Relaxed point defects in V2SiO7 (Pa-3)

Each is one defect in a periodic cell, named by the atoms that it adds and removes. Nearby atoms may have rearranged, and its site needn't be the most stable one. Unless it was free, the lattice is the bulk crystal's, which may come from another functional.

One interstitial Kr atom (KrO56Si8V16), relaxed in r2SCAN with the lattice free:
81
Lattice="-8.1802 -0.0655 -8.1803 0 8.1147 -8.1148 8.1147 -8.1147 0" pbc="T T T"
Si -4.159 4.028 -16.27
O -0.786 1.295 -15.56
O -2.803 3.151 -15.555
O -7.467 7.336 -14.92
V 0.924 -1.15 -13.283
V -5.256 2.866 -13.349
O -7.462 5.319 -13.063
O 2.447 -0.662 -12.703
O -0.253 -0.314 -12.306
Si -4.094 -0.055 -12.252
O -4.25 3.872 -12.343
Si -0.062 -4.152 -12.187
Si 4.013 -0.017 -12.189
O -2.645 0.91 -11.781
O -1.636 4.484 -11.657
O -3.565 6.486 -11.731
O -1.366 -3.099 -11.636
O -0.27 2.366 -11.608
V -1.032 0.898 -11.285
V -3.236 4.886 -11.329
O -3.543 -1.359 -11.199
O -4.971 0.66 -10.896
O 0.903 -3.681 -10.738
O 0.606 4.41 -10.599
O 3.408 0.236 -10.544
O -0.843 0.453 -9.66
O -3.638 4.558 -9.729
O -3.106 -3.536 -9.459
V -5.191 0.931 -9.25
V 0.89 -3.185 -9.125
V 3.064 1.011 -9.082
V 1.013 5.021 -9.101
O 0.419 6.586 -9.055
O 3.55 2.637 -9.037
O 0.446 -1.56 -8.936
O -6.827 0.655 -8.879
O -4.61 2.455 -8.762
O 1.443 0.773 -8.656
O 2.359 -3.508 -8.363
O -4.214 -0.246 -8.415
O -0.322 -4.206 -8.346
Si -0.106 8.016 -8.199
Si 4.019 -4.095 -8.117
Si -0.053 -0.046 -8.146
O 4.043 0.224 -7.861
O -2.451 3.415 -7.864
O 0.232 4.05 -7.876
O 6.579 -0.955 -7.674
O -1.567 -0.836 -7.647
O 4.403 -2.499 -7.487
O -0.563 1.45 -7.327
V -1.157 -5.183 -7.169
O -3.688 -2.638 -7.19
V -3.193 -1.025 -7.202
V 5.014 -1.001 -7.08
V -0.989 3.072 -7.09
O 0.766 -0.556 -6.65
O 3.006 3.548 -6.743
Kr 1.697 -6.411 -6.396
O 3.71 -4.518 -6.441
O -3.515 -0.262 -5.734
O -0.669 -4.603 -5.645
O -0.944 3.557 -5.463
O 4.972 -0.674 -5.414
O 3.541 1.357 -5.087
V 1.003 -0.982 -5.029
V 3.227 -4.88 -4.866
O 0.229 -2.444 -4.685
O 1.35 3.014 -4.552
O 1.651 -4.397 -4.504
O 2.629 -0.937 -4.543
O 3.589 -6.456 -4.383
Si -0.025 -4.088 -4.08
O 0.217 0.24 -4.049
O 4.243 -3.864 -3.849
O -2.506 0.613 -3.69
O 7.434 -5.429 -3.121
V -1.008 1.02 -3.079
V 5.234 -2.874 -2.859
O -0.963 0.427 -1.514
O 2.679 -3.135 -0.659
